Relaxed structures from a DFT study of an N vacancy near the interface of Si3N4 on the polar faces of GaN

They can include metastable forms and reference structures, such as a clean host or a free molecule. Learned potentials proposed many of the starting structures, and made any amorphous part.

A periodic cell (Ga75H21N145Si50, charge +2, net moment 1 μB), relaxed in HSE06:
291
Lattice="11.4786 0 0 -0.4415 11.4701 0 -0.2932 -0.2245 23.9293" pbc="T T T"
H 7.227 10.31 0.018
N 10.158 1.236 0.441
N 0.024 6.629 0.536
N 9.179 4.405 0.678
N 6.991 1.97 0.824
N 3.837 2.717 0.829
N 0.761 3.566 0.827
N 6.128 4.985 0.753
N 2.165 8.866 0.825
N 10.535 9.647 0.775
N 4.303 11.092 0.772
N 1.685 0.437 0.87
N 3.058 5.776 0.912
N 8.291 7.36 0.916
N 5.26 8.083 0.894
N 7.412 10.407 1.006
Ga 8.739 2.498 1.227
Ga 0.396 1.682 1.342
Ga 1.786 7.038 1.302
Ga 10.116 7.85 1.279
Ga 9.222 10.983 1.296
Ga 6.523 0.273 1.435
Ga 3.381 0.906 1.436
Ga 5.685 3.179 1.389
Ga 2.579 4.071 1.45
Ga 10.943 4.864 1.37
Ga 7.839 5.56 1.435
Ga 4.765 6.265 1.4
Ga 0.836 10.188 1.375
Ga 6.992 8.624 1.548
Ga 3.918 9.347 1.48
N 0.351 1.746 3.334
N 8.798 2.508 3.265
N 10.965 4.829 3.333
N 10.091 7.86 3.297
N 9.216 10.941 3.291
N 6.532 0.196 3.396
N 3.476 0.95 3.398
N 5.65 3.265 3.361
N 2.568 3.999 3.403
N 7.876 5.552 3.369
N 4.819 6.32 3.382
N 1.7 7.097 3.362
N 3.906 9.366 3.408
N 0.811 10.122 3.36
N 7.001 8.616 3.46
Ga -0.055 6.611 3.787
Ga 7.008 1.997 3.933
Ga 3.037 5.794 3.946
Ga 1.685 0.457 3.963
Ga 10.088 1.241 3.976
Ga 3.905 2.731 4.017
Ga 0.811 3.501 3.976
Ga 9.196 4.264 3.955
Ga 6.101 5.026 4.005
Ga 8.334 7.332 3.991
Ga 5.226 8.086 4.043
Ga 2.126 8.881 4.004
Ga 10.527 9.665 3.951
Ga 7.452 10.433 3.994
Ga 4.345 11.164 4.042
N 1.692 0.451 5.949
N 10.096 1.231 5.949
N 7.002 1.988 5.916
N 0.819 3.511 5.94
N 9.212 4.282 5.918
N 3.022 5.796 5.929
N 8.347 7.336 5.943
N 10.534 9.654 5.923
N 3.9 2.745 5.972
N 6.123 5.029 5.952
N 5.22 8.093 5.983
N 2.125 8.881 5.961
N 7.456 10.414 5.953
N 4.343 11.165 5.989
Ga 6.557 0.213 6.598
Ga 3.449 0.968 6.622
Ga 0.387 1.699 6.627
Ga 8.74 2.469 6.587
Ga 5.672 3.239 6.591
Ga 2.589 4.014 6.612
Ga 7.877 5.549 6.575
Ga 4.815 6.293 6.601
Ga 6.978 8.641 6.58
Ga 3.918 9.395 6.617
Ga 0.811 10.161 6.634
Ga 9.199 10.94 6.616
Ga 10.93 4.582 6.661
Ga 1.918 7.141 6.659
Ga 9.955 8.024 6.671
N 8.758 2.498 8.53
N 5.666 3.235 8.537
N 10.988 4.79 8.539
N 7.875 5.563 8.499
N 4.784 6.286 8.539
N 1.715 7.086 8.533
N 6.996 8.625 8.515
N 3.888 9.353 8.546
N 6.549 0.192 8.554
N 3.446 0.963 8.571
N 0.387 1.729 8.589
N 2.577 4.016 8.557
N 10.104 7.903 8.551
N 0.812 10.145 8.59
N 9.215 10.906 8.567
Ga -0.057 6.6 9.144
Ga 8.309 7.344 9.146
Ga 10.084 1.228 9.207
Ga 6.988 1.976 9.197
Ga 3.904 2.742 9.227
Ga 9.18 4.295 9.153
Ga 6.12 5.008 9.171
Ga 3.026 5.781 9.225
Ga 5.23 8.08 9.154
Ga 2.136 8.88 9.248
Ga 7.44 10.399 9.203
Ga 4.321 11.142 9.188
Ga 1.711 0.443 9.292
Ga 0.852 3.499 9.268
Ga 10.55 9.703 9.321
N -0.06 6.63 11.047
N 8.344 7.373 11.041
N 10.061 1.239 11.135
N 9.201 4.338 11.056
N 6.141 4.979 11.11
N 3.005 5.8 11.149
N 5.246 8.042 11.078
N 4.28 11.086 11.114
N 6.993 1.961 11.153
N 3.896 2.753 11.171
N 0.829 3.526 11.238
N 2.147 8.829 11.182
N 7.429 10.392 11.161
N 1.713 0.42 11.254
N 10.551 9.74 11.323
Ga 6.474 0.158 11.728
Ga 8.772 2.559 11.71
Ga 10.961 4.864 11.67
Ga 7.868 5.619 11.735
Ga 4.801 6.247 11.722
Ga 10.091 7.893 11.746
Ga 6.997 8.586 11.718
Ga 5.665 3.21 11.792
Ga 1.674 7.049 11.829
Ga 3.935 9.278 11.769
Ga 3.484 0.956 11.871
Ga 0.352 1.703 11.855
Ga 2.61 4.046 11.941
Ga 9.12 11.003 11.894
Ga 0.933 10.102 12.031
H 3.697 1.095 13.444
H 0.217 1.508 13.394
N 6.113 0.018 13.557
N 8.951 2.947 13.552
N 10.802 5.192 13.59
N 8.089 5.766 13.636
N 5.021 6.088 13.607
N 9.996 7.807 13.631
N 6.984 8.267 13.595
N 1.397 7.128 13.738
N 4.06 8.672 13.742
N 2.955 4.275 13.804
N 9.036 -0.009 13.934
N 5.583 3.122 13.875
H -0.013 4.529 14.02
N 1.566 9.809 13.956
H 6.552 3.379 14.094
Si 9.159 4.566 14.089
H 4.266 9.601 14.138
Si 8.401 7.408 14.159
Si 5.497 7.597 14.203
Si -0.218 6.83 14.273
Si 4.557 4.638 14.37
H 0.463 2.65 14.473
Si 2.383 8.332 14.487
H 9.333 10.97 14.492
Si 5.629 1.337 14.607
Si 6.969 11.175 14.627
Si 8.853 1.715 14.721
N 0.561 3.4 15.157
N 7.278 1.369 15.295
Si 2.183 3.907 15.279
Si 0.903 10.595 15.255
N 1.533 0.801 15.507
N 10.68 10.645 15.674
N 3.378 2.74 15.847
N 9.213 4.316 15.75
N 4.67 0.466 15.905
N 10.117 1.833 15.907
N 5.696 7.642 15.908
N 8.47 7.85 15.858
N 6.593 10.168 15.926
N -0.388 6.779 16.015
N 4.708 4.828 16.095
Si 10.625 3.456 16.179
N 2.809 8.037 16.169
Si -0.086 0.8 16.284
Si 3.031 1.177 16.28
H 9.044 5.097 16.369
N 1.954 5.252 16.405
Si 7.04 8.582 16.442
Si 9.808 7.576 16.9
Si 4.38 7.925 16.903
N 1.292 10.02 16.889
Si 5.279 10.861 16.921
Si 4.539 3.337 16.991
H 6.424 2.051 17.076
Si 3.447 5.39 17.208
Si 0.497 5.745 17.157
Si -0.36 10.19 17.294
N 4.248 9.574 17.521
N 11.076 4.21 17.618
Si 2.515 9.162 17.597
N 5.693 2.349 17.724
H 6.811 6.046 17.846
N 2.596 1.352 17.924
N 10.306 8.908 17.935
N -0.137 0.307 18.001
N 9.403 6.425 18.09
N 4.064 6.696 18.103
N 6.849 0.113 18.174
N 3.503 4 18.207
N 7.086 8.762 18.153
H 2.047 0.612 18.332
N 0.606 6.744 18.587
H 8.744 2.142 18.679
Si 7.933 5.988 18.798
Si 2.678 2.724 18.938
Si 7.373 10.355 18.877
N 9.656 2.205 19.12
Si 10.068 3.886 19.054
Si 5.909 1.269 19.153
N 8.362 4.424 19.342
N 2.115 8.844 19.331
Si 10.369 0.679 19.411
Si 10.57 6.51 19.373
N 8.982 10.667 19.497
Si 10.114 9.294 19.635
Si 6.504 8.119 19.714
Si 4.279 6.274 19.822
Si 1.609 7.263 19.929
N 4.986 -0.075 19.956
N 1.306 3.027 19.966
N 3.817 2.287 20.123
N 10.936 4.977 20.081
N 5.431 4.9 20.184
N 7.5 6.855 20.249
N 2.567 5.858 20.27
N 9.899 7.771 20.318
N 4.898 7.921 20.27
N 6.646 9.746 20.317
N 6.401 2.474 20.367
Si 7.111 4.041 20.43
N 2.144 0.314 20.502
Si 1.136 4.656 20.603
N -0.022 9.883 20.589
Si 1.722 10.059 20.571
Si 3.778 0.725 20.795
Si 4.899 3.358 20.752
Si 4.788 9.731 20.797
Si 1.137 1.595 21.044
N 10.995 0.933 21.134
H -0.379 10.696 21.103
N 0.699 7.362 21.548
Si 8.69 7.372 21.462
H 0.156 8.223 21.496
N 3.144 9.88 21.669
Si 7.267 10.083 21.911
N 8.375 0.272 22.148
N 7.363 4.299 22.172
N 0.781 4.827 22.321
N 8.201 8.732 22.335
H 7.564 0.827 22.435
N 4.517 3.63 22.412
N 9.544 6.024 22.363
N 5.537 10.14 22.404
N 4.075 0.933 22.474
Si 9.81 1.254 22.48
N 1.675 2.294 22.537
N 10.121 3.03 22.523
H 5.487 6.124 22.563
Si -0.171 6.228 22.61
Si 8.968 4.393 22.82
Si 5.784 4.722 22.92
Si 4.056 10.823 22.942
Si 3.427 2.402 23.03
Si 0.38 3.346 23.025
H 1.933 8.661 23.734
H 10.176 9.421 23.683
H 7.933 7.305 23.836
H 5.011 7.917 23.805

A periodic cell (Ga75H21N145Si50, charge -2, net moment 1 μB), relaxed in HSE06:
291
Lattice="11.4786 0 0 -0.4415 11.4701 0 -0.2932 -0.2245 23.9293" pbc="T T T"
H 7.191 10.307 0.017
N 10.149 1.246 0.437
N 0.008 6.643 0.512
N 9.166 4.415 0.672
N 10.529 9.676 0.724
N 1.677 0.439 0.843
N 6.984 1.969 0.816
N 3.829 2.718 0.841
N 0.753 3.572 0.826
N 6.108 4.982 0.768
N 4.288 11.083 0.783
N 3.018 5.794 0.894
N 8.245 7.353 0.865
N 5.232 8.08 0.909
N 2.138 8.847 0.86
N 7.394 10.405 0.999
Ga 8.727 2.518 1.281
Ga 10.079 7.877 1.259
Ga 9.211 10.981 1.31
Ga 0.396 1.687 1.373
Ga 5.682 3.175 1.431
Ga 10.938 4.889 1.425
Ga 4.718 6.265 1.446
Ga 1.725 7.026 1.437
Ga 0.824 10.189 1.401
Ga 6.518 0.277 1.472
Ga 3.358 0.904 1.471
Ga 2.569 4.094 1.486
Ga 7.831 5.569 1.466
Ga 3.883 9.333 1.523
Ga 6.974 8.615 1.566
N 10.014 7.933 3.165
N 0.351 1.743 3.336
N 8.788 2.531 3.284
N 10.961 4.841 3.318
N 9.192 10.974 3.275
N 6.513 0.205 3.414
N 3.467 0.948 3.413
N 5.649 3.266 3.381
N 2.567 3.998 3.414
N 7.866 5.559 3.376
N 4.788 6.314 3.403
N 1.609 7.065 3.406
N 3.873 9.355 3.435
N 0.807 10.124 3.359
N 6.968 8.624 3.461
Ga 10.503 9.661 3.944
Ga 1.671 0.443 4.005
Ga 10.085 1.255 3.998
Ga 7.014 2.007 3.978
Ga 3.895 2.736 4.046
Ga 0.789 3.527 4.014
Ga 9.238 4.304 4.017
Ga 6.1 5.042 4.038
Ga 2.977 5.811 4.027
Ga 8.352 7.358 4.007
Ga 7.445 10.432 4.008
Ga 5.208 8.082 4.077
Ga 2.071 8.822 4.069
Ga 4.325 11.146 4.076
Ga -0.228 6.68 4.172
N 7.038 1.994 5.946
N 8.351 7.367 5.947
N 10.513 9.739 5.896
N 1.712 0.411 5.972
N 10.094 1.241 5.959
N 3.939 2.72 5.993
N 0.877 3.407 5.951
N 9.313 4.321 5.963
N 6.156 5.033 5.976
N 3.058 5.78 5.971
N 5.234 8.092 6.007
N 2.102 8.78 6.008
N 7.446 10.421 5.958
N 4.343 11.133 6.016
Ga 10.286 7.83 6.367
Ga 6.562 0.21 6.597
Ga 3.454 0.947 6.626
Ga 0.397 1.688 6.623
Ga 8.81 2.544 6.587
Ga 5.702 3.247 6.595
Ga 2.601 4.006 6.601
Ga -0.242 4.912 6.583
Ga 7.95 5.572 6.554
Ga 4.797 6.292 6.604
Ga 7.024 8.621 6.574
Ga 3.862 9.324 6.617
Ga 0.807 10.094 6.608
Ga 9.207 10.928 6.601
Ga 1.528 6.902 6.683
N 8.775 2.489 8.549
N 7.906 5.559 8.505
N 10.139 7.88 8.486
N 7.011 8.622 8.526
N 6.562 0.19 8.567
N 3.462 0.955 8.591
N 0.409 1.705 8.61
N 5.689 3.231 8.556
N 2.603 4.001 8.577
N 11.014 4.754 8.606
N 4.816 6.276 8.561
N 1.774 7.08 8.647
N 3.911 9.351 8.566
N 0.835 10.136 8.599
N 9.224 10.904 8.573
Ga 9.234 4.294 9.12
Ga 6.161 5.015 9.148
Ga -0.032 6.589 9.115
Ga 8.382 7.355 9.079
Ga 5.252 8.071 9.136
Ga 10.104 1.219 9.188
Ga 7.015 1.972 9.182
Ga 3.918 2.74 9.214
Ga 0.853 3.497 9.243
Ga 3.045 5.782 9.219
Ga 2.153 8.85 9.23
Ga 10.556 9.637 9.227
Ga 7.458 10.387 9.177
Ga 4.337 11.13 9.169
Ga 1.72 0.423 9.279
N 8.361 7.372 11.023
N 10.08 1.237 11.14
N 9.206 4.329 11.064
N 6.161 4.978 11.112
N -0.051 6.631 11.067
N 5.261 8.037 11.086
N 4.299 11.083 11.118
N 7.009 1.951 11.163
N 3.917 2.747 11.184
N 3.03 5.785 11.176
N 2.162 8.836 11.204
N 7.444 10.385 11.159
N 1.741 0.423 11.283
N 0.85 3.513 11.261
N 10.57 9.733 11.31
Ga 10.975 4.861 11.628
Ga 6.497 0.146 11.712
Ga 8.789 2.556 11.695
Ga 7.892 5.62 11.701
Ga 4.819 6.24 11.708
Ga 10.104 7.889 11.718
Ga 7.017 8.573 11.692
Ga 3.946 9.272 11.745
Ga 3.518 0.955 11.85
Ga 5.689 3.215 11.767
Ga 1.686 7.044 11.801
Ga 9.15 10.985 11.829
Ga 0.368 1.705 11.853
Ga 2.619 4.041 11.927
Ga 0.934 10.098 11.998
H 0.211 1.505 13.4
N 6.112 -0.017 13.548
H 3.848 1.134 13.46
N 8.952 2.942 13.555
N 10.804 5.191 13.583
N 8.095 5.768 13.629
N 5.03 6.082 13.613
N 10 7.811 13.629
N 6.989 8.267 13.595
N 1.404 7.123 13.743
N 2.957 4.265 13.812
N 4.065 8.661 13.753
N 5.581 3.125 13.875
N 9.021 -0.001 13.952
H -0.006 4.53 13.996
N 1.577 9.808 13.976
H 6.55 3.367 14.104
Si 9.165 4.566 14.067
Si 8.407 7.406 14.143
H 4.274 9.596 14.129
Si 5.503 7.594 14.192
Si -0.216 6.828 14.254
Si 4.56 4.632 14.36
H 0.456 2.649 14.458
Si 2.386 8.328 14.48
H 9.32 10.971 14.487
Si 5.575 1.316 14.551
Si 6.959 11.18 14.625
Si 8.831 1.708 14.713
N 0.56 3.384 15.162
N 7.243 1.371 15.278
Si 2.18 3.9 15.274
Si 0.903 10.587 15.263
N 1.524 0.795 15.517
N 9.211 4.321 15.738
N 10.68 10.639 15.686
N 4.652 0.448 15.904
N 10.098 1.83 15.914
N 3.366 2.729 15.855
N 5.697 7.639 15.908
N 8.47 7.852 15.856
N 6.589 10.17 15.931
N -0.39 6.779 16.011
N 4.703 4.819 16.096
Si 10.615 3.453 16.166
N 2.806 8.033 16.177
Si -0.099 0.799 16.282
Si 3.024 1.166 16.285
H 9.061 5.114 16.345
N 1.949 5.243 16.409
Si 7.039 8.582 16.435
Si 9.808 7.577 16.893
Si 4.38 7.921 16.9
N 1.293 10.024 16.907
Si 5.271 10.859 16.916
Si 4.53 3.329 16.984
H 6.397 2.028 17.052
Si 3.445 5.384 17.206
Si 0.49 5.744 17.15
Si -0.359 10.195 17.305
N 4.249 9.568 17.527
N 11.065 4.207 17.608
Si 2.515 9.153 17.6
N 5.682 2.34 17.715
H 6.814 6.046 17.834
N 2.591 1.346 17.93
N 10.303 8.909 17.935
N -0.144 0.311 18.007
N 9.402 6.427 18.087
N 4.065 6.69 18.101
N 6.84 0.116 18.175
N 3.498 3.993 18.205
N 7.084 8.765 18.152
H 2.047 0.607 18.346
N 0.603 6.742 18.581
H 8.737 2.138 18.674
Si 7.93 5.989 18.793
Si 2.676 2.72 18.942
Si 7.363 10.358 18.876
Si 10.059 3.887 19.045
N 9.648 2.205 19.115
Si 5.895 1.274 19.152
N 8.352 4.424 19.337
N 2.11 8.839 19.333
Si 10.365 0.683 19.424
Si 10.57 6.509 19.372
N 8.974 10.671 19.493
Si 10.104 9.294 19.634
Si 6.5 8.123 19.718
Si 4.276 6.271 19.822
Si 1.601 7.258 19.935
N 4.974 -0.07 19.952
N 1.302 3.024 19.963
N 3.821 2.282 20.119
N 10.932 4.972 20.065
N 5.421 4.897 20.17
N 7.496 6.855 20.24
N 2.564 5.855 20.264
N 9.894 7.77 20.309
N 4.894 7.921 20.268
N 6.632 9.754 20.312
N 6.396 2.48 20.359
Si 7.105 4.048 20.439
N 2.137 0.315 20.504
Si 1.122 4.65 20.61
N -0.029 9.888 20.579
Si 1.718 10.058 20.574
Si 3.771 0.724 20.807
Si 4.894 3.359 20.761
Si 4.78 9.741 20.802
N 10.987 0.932 21.136
Si 1.128 1.598 21.055
H -0.385 10.703 21.093
N 0.693 7.354 21.533
Si 8.692 7.366 21.463
H 0.149 8.214 21.488
N 3.138 9.887 21.663
Si 7.259 10.094 21.913
N 8.365 0.279 22.149
N 7.352 4.304 22.171
N 0.77 4.825 22.311
N 9.541 6.019 22.338
N 8.196 8.742 22.293
N 4.509 3.626 22.412
N 5.525 10.149 22.395
H 7.57 0.808 22.524
N 4.07 0.933 22.478
Si 9.8 1.262 22.521
N 1.673 2.303 22.531
N 10.116 3.036 22.511
H 5.476 6.105 22.559
Si -0.169 6.23 22.646
Si 8.96 4.396 22.84
Si 0.374 3.352 23.045
Si 5.774 4.714 22.956
Si 4.047 10.823 22.97
Si 3.42 2.4 23.057
H 10.202 9.491 23.636
H 7.843 7.26 23.79
H 4.967 7.901 23.822
H 1.902 8.59 23.772

A periodic cell (Ga75H21N145Si50, charge +3), relaxed in HSE06:
291
Lattice="11.4786 0 0 -0.4415 11.4701 0 -0.2932 -0.2245 23.9293" pbc="T T T"
H 7.215 10.316 0.016
N 10.155 1.241 0.439
N 0.018 6.628 0.535
N 9.17 4.402 0.67
N 6.126 4.986 0.748
N 6.986 1.972 0.828
N 3.834 2.718 0.826
N 0.762 3.561 0.82
N 2.165 8.876 0.807
N 10.532 9.661 0.754
N 4.301 11.095 0.771
N 1.683 0.438 0.876
N 3.064 5.771 0.914
N 8.271 7.36 0.901
N 5.254 8.086 0.89
N 7.407 10.41 1.003
Ga 8.735 2.496 1.215
Ga 1.802 7.045 1.242
Ga 10.09 7.866 1.214
Ga 0.392 1.682 1.333
Ga 10.932 4.843 1.336
Ga 9.214 10.991 1.283
Ga 6.517 0.276 1.427
Ga 3.382 0.909 1.428
Ga 5.68 3.182 1.381
Ga 2.577 4.066 1.441
Ga 7.833 5.559 1.425
Ga 4.771 6.266 1.391
Ga 0.833 10.19 1.364
Ga 6.983 8.63 1.541
Ga 3.917 9.353 1.474
N 0.35 1.748 3.332
N 8.796 2.512 3.262
N 10.963 4.827 3.319
N 10.076 7.875 3.268
N 9.213 10.946 3.286
N 6.53 0.198 3.393
N 3.474 0.953 3.395
N 5.647 3.269 3.358
N 2.566 4.002 3.401
N 7.877 5.556 3.365
N 4.821 6.322 3.379
N 1.712 7.104 3.354
N 3.904 9.369 3.404
N 0.807 10.12 3.356
N 6.998 8.619 3.457
Ga -0.053 6.624 3.557
Ga 7.004 2 3.919
Ga 9.192 4.266 3.943
Ga 3.041 5.794 3.931
Ga 10.522 9.673 3.936
Ga 1.685 0.458 3.951
Ga 10.085 1.246 3.965
Ga 3.904 2.733 4.013
Ga 0.813 3.5 3.965
Ga 6.102 5.026 3.997
Ga 8.329 7.336 3.977
Ga 5.222 8.089 4.033
Ga 2.126 8.888 3.996
Ga 7.449 10.438 3.986
Ga 4.344 11.169 4.033
N 1.698 0.439 5.943
N 10.097 1.248 5.945
N 6.993 1.987 5.907
N 0.828 3.503 5.936
N 9.21 4.284 5.913
N 6.137 5.025 5.947
N 3.032 5.791 5.925
N 8.343 7.339 5.937
N 10.533 9.667 5.917
N 3.897 2.749 5.971
N 5.208 8.093 5.979
N 2.126 8.886 5.958
N 7.455 10.417 5.95
N 4.345 11.175 5.982
Ga 6.555 0.217 6.599
Ga 3.45 0.972 6.623
Ga 0.4 1.671 6.628
Ga 8.715 2.458 6.586
Ga 5.669 3.238 6.592
Ga 2.593 4.012 6.622
Ga 7.881 5.55 6.585
Ga 4.845 6.283 6.601
Ga 6.949 8.652 6.579
Ga 3.931 9.422 6.617
Ga 0.812 10.16 6.646
Ga 9.188 10.974 6.616
Ga 10.886 4.393 6.73
Ga 2.099 7.189 6.724
Ga 9.812 8.168 6.744
N 8.758 2.501 8.528
N 5.666 3.235 8.535
N 10.985 4.784 8.548
N 7.873 5.564 8.504
N 4.782 6.287 8.537
N 1.72 7.088 8.542
N 6.995 8.625 8.512
N 3.885 9.354 8.543
N 6.548 0.193 8.552
N 3.444 0.962 8.571
N 0.387 1.73 8.588
N 2.576 4.016 8.563
N 10.096 7.91 8.564
N 0.809 10.145 8.596
N 9.215 10.907 8.565
Ga -0.058 6.601 9.143
Ga 10.082 1.231 9.216
Ga 6.984 1.975 9.205
Ga 3.907 2.738 9.236
Ga 9.165 4.295 9.176
Ga 6.116 5.005 9.181
Ga 3.033 5.77 9.246
Ga 8.293 7.338 9.169
Ga 5.227 8.081 9.162
Ga 7.438 10.402 9.211
Ga 4.321 11.144 9.196
Ga 1.714 0.445 9.303
Ga 0.862 3.49 9.293
Ga 2.137 8.892 9.271
Ga 10.552 9.72 9.35
N -0.061 6.63 11.04
N 10.06 1.239 11.139
N 9.198 4.339 11.067
N 6.139 4.978 11.115
N 8.341 7.373 11.052
N 5.245 8.042 11.081
N 4.279 11.085 11.117
N 6.992 1.962 11.155
N 3.897 2.751 11.174
N 0.829 3.525 11.249
N 3.005 5.799 11.159
N 2.147 8.83 11.192
N 7.429 10.393 11.163
N 1.71 0.419 11.258
N 10.55 9.743 11.334
Ga 6.473 0.159 11.736
Ga 8.77 2.558 11.722
Ga 10.96 4.866 11.681
Ga 4.802 6.248 11.734
Ga 6.994 8.589 11.729
Ga 5.664 3.208 11.805
Ga 7.862 5.618 11.752
Ga 1.673 7.048 11.838
Ga 10.09 7.892 11.754
Ga 3.938 9.279 11.784
Ga 3.483 0.955 11.881
Ga 0.349 1.7 11.868
Ga 9.116 11.006 11.914
Ga 2.613 4.043 11.955
Ga 0.935 10.102 12.049
H 3.682 1.089 13.449
H 0.214 1.503 13.403
N 6.115 0.021 13.561
N 8.951 2.947 13.557
N 10.802 5.193 13.593
N 8.089 5.766 13.646
N 5.024 6.088 13.612
N 9.997 7.806 13.634
N 6.985 8.266 13.6
N 1.397 7.127 13.74
N 4.062 8.673 13.747
N 2.958 4.276 13.81
N 9.039 -0.012 13.938
N 5.586 3.122 13.879
H -0.012 4.529 14.026
N 1.567 9.808 13.958
H 6.555 3.378 14.098
Si 9.16 4.566 14.098
H 4.267 9.6 14.148
Si 8.402 7.409 14.167
Si 5.499 7.597 14.211
Si -0.218 6.83 14.281
Si 4.56 4.638 14.379
H 0.464 2.65 14.477
Si 2.384 8.33 14.494
H 9.336 10.968 14.5
Si 5.635 1.338 14.619
Si 6.971 11.173 14.632
Si 8.856 1.715 14.729
N 0.562 3.402 15.158
N 7.283 1.367 15.301
Si 2.184 3.906 15.285
Si 0.904 10.595 15.259
N 1.535 0.801 15.508
N 10.68 10.646 15.674
N 3.381 2.739 15.849
N 9.216 4.315 15.757
N 4.673 0.466 15.908
N 10.121 1.834 15.91
N 5.698 7.64 15.913
N 8.472 7.852 15.862
N 6.594 10.166 15.928
N -0.387 6.779 16.019
N 4.712 4.828 16.101
Si 10.629 3.456 16.184
N 2.811 8.037 16.172
Si -0.083 0.8 16.287
Si 3.034 1.177 16.282
H 9.043 5.094 16.377
N 1.956 5.252 16.407
Si 7.041 8.582 16.447
Si 9.809 7.577 16.904
Si 4.381 7.924 16.908
N 1.292 10.018 16.89
Si 5.28 10.859 16.925
Si 4.542 3.336 16.996
H 6.429 2.053 17.083
Si 3.449 5.389 17.212
Si 0.499 5.745 17.16
Si -0.36 10.189 17.296
N 4.249 9.574 17.524
N 11.079 4.211 17.623
Si 2.516 9.163 17.6
N 5.694 2.348 17.729
H 6.81 6.043 17.847
N 2.597 1.35 17.925
N 10.307 8.907 17.938
N -0.135 0.305 18.003
N 9.403 6.424 18.092
N 4.065 6.696 18.107
N 6.851 0.111 18.177
N 3.504 3.999 18.211
N 7.087 8.761 18.156
H 2.047 0.609 18.332
N 0.607 6.744 18.589
H 8.744 2.143 18.679
Si 7.932 5.986 18.798
Si 2.677 2.722 18.936
Si 7.375 10.353 18.88
N 9.656 2.204 19.12
Si 10.069 3.886 19.056
Si 5.911 1.265 19.155
N 8.363 4.423 19.345
N 2.116 8.844 19.333
Si 10.368 0.678 19.408
Si 10.57 6.51 19.373
N 8.983 10.666 19.499
Si 10.115 9.294 19.637
Si 6.503 8.117 19.715
Si 4.28 6.273 19.824
Si 1.612 7.263 19.927
N 4.987 -0.079 19.96
N 1.305 3.025 19.965
N 3.813 2.286 20.126
N 10.937 4.978 20.086
N 5.431 4.899 20.187
N 2.567 5.856 20.272
N 7.499 6.854 20.251
N 9.9 7.77 20.321
N 4.898 7.92 20.274
N 6.646 9.744 20.319
N 6.399 2.47 20.369
Si 7.109 4.038 20.425
N 2.145 0.31 20.502
Si 1.14 4.655 20.598
N -0.022 9.881 20.595
Si 1.722 10.056 20.573
Si 3.777 0.724 20.793
Si 4.898 3.356 20.75
Si 4.788 9.727 20.798
Si 1.138 1.593 21.039
N 10.995 0.932 21.133
H -0.377 10.696 21.106
N 0.7 7.362 21.55
Si 8.687 7.373 21.458
H 0.157 8.224 21.497
N 3.143 9.876 21.674
Si 7.267 10.08 21.911
N 8.374 0.27 22.147
N 7.359 4.298 22.169
N 0.784 4.825 22.32
N 8.202 8.73 22.342
H 7.56 0.831 22.413
N 4.514 3.632 22.412
N 9.541 6.024 22.364
N 5.538 10.136 22.409
N 4.075 0.932 22.474
Si 9.808 1.254 22.468
N 1.674 2.289 22.534
N 10.119 3.03 22.52
H 5.486 6.129 22.563
Si -0.175 6.223 22.591
Si 8.963 4.391 22.808
Si 5.782 4.725 22.91
Si 4.057 10.822 22.938
Si 3.426 2.401 23.023
Si 0.381 3.342 23.013
H 1.94 8.688 23.715
H 10.179 9.451 23.662
H 7.895 7.302 23.82
H 5.006 7.923 23.801
